Relaxed crystal structures

La2GeBr2 (P-3m1), relaxed in r2SCAN+rVV10:
{"group": "P-3m1", "cell": {"a": 4.416, "c": 9.855}, "sites": [["La", "2d", "1/3", "2/3", 0.1728], ["Ge", "1a", 0, 0, 0], ["Br", "2d", "1/3", "2/3", 0.6494]]}

SrSn2As2 (P-3m1), relaxed in r2SCAN+rVV10:
{"group": "P-3m1", "cell": {"a": 4.139, "c": 9.815}, "sites": [["Sr", "1a", 0, 0, 0], ["As", "2d", "1/3", "2/3", 0.204], ["Sn", "2d", "1/3", "2/3", 0.6509]]}

SrPb2As2 (P-3m1), relaxed in r2SCAN+rVV10:
{"group": "P-3m1", "cell": {"a": 4.247, "c": 9.843}, "sites": [["Sr", "1a", 0, 0, 0], ["As", "2d", "1/3", "2/3", 0.197], ["Pb", "2d", "1/3", "2/3", 0.654]]}

BaPb2As2 (P-3m1), relaxed in r2SCAN+rVV10:
{"group": "P-3m1", "cell": {"a": 4.328, "c": 10.052}, "sites": [["Ba", "1a", 0, 0, 0], ["As", "2d", "1/3", "2/3", 0.208], ["Pb", "2d", "1/3", "2/3", 0.6499]]}

MgPb2As2 (P-3m1), relaxed in r2SCAN+rVV10:
{"group": "P-3m1", "cell": {"a": 4.05, "c": 9.29}, "sites": [["Mg", "1a", 0, 0, 0], ["As", "2d", "1/3", "2/3", 0.1677], ["Pb", "2d", "1/3", "2/3", 0.6602]]}

CaPb2As2 (P-3m1), relaxed in r2SCAN+rVV10:
{"group": "P-3m1", "cell": {"a": 4.167, "c": 9.645}, "sites": [["Ca", "1a", 0, 0, 0], ["As", "2d", "1/3", "2/3", 0.1851], ["Pb", "2d", "1/3", "2/3", 0.6586]]}

Cd2PbAs2 (P-3m1), relaxed in r2SCAN:
{"group": "P-3m1", "cell": {"a": 4.473, "c": 7.34}, "sites": [["Pb", "1a", 0, 0, 0], ["As", "2d", "1/3", "2/3", 0.2448], ["Cd", "2d", "1/3", "2/3", 0.6331]]}

Cd2PbAs2 (P-3m1), relaxed in r2SCAN+rVV10:
{"group": "P-3m1", "cell": {"a": 4.449, "c": 7.285}, "sites": [["Pb", "1a", 0, 0, 0], ["As", "2d", "1/3", "2/3", 0.2432], ["Cd", "2d", "1/3", "2/3", 0.6324]]}

Zn2PbAs2 (P-3m1), relaxed in r2SCAN:
{"group": "P-3m1", "cell": {"a": 4.201, "c": 7.245}, "sites": [["Pb", "1a", 0, 0, 0], ["As", "2d", "1/3", "2/3", 0.2686], ["Zn", "2d", "1/3", "2/3", 0.629]]}

Cd2SnAs2 (P-3m1), relaxed in r2SCAN:
{"group": "P-3m1", "cell": {"a": 4.44, "c": 7.18}, "sites": [["Sn", "1a", 0, 0, 0], ["As", "2d", "1/3", "2/3", 0.2335], ["Cd", "2d", "1/3", "2/3", 0.6316]]}
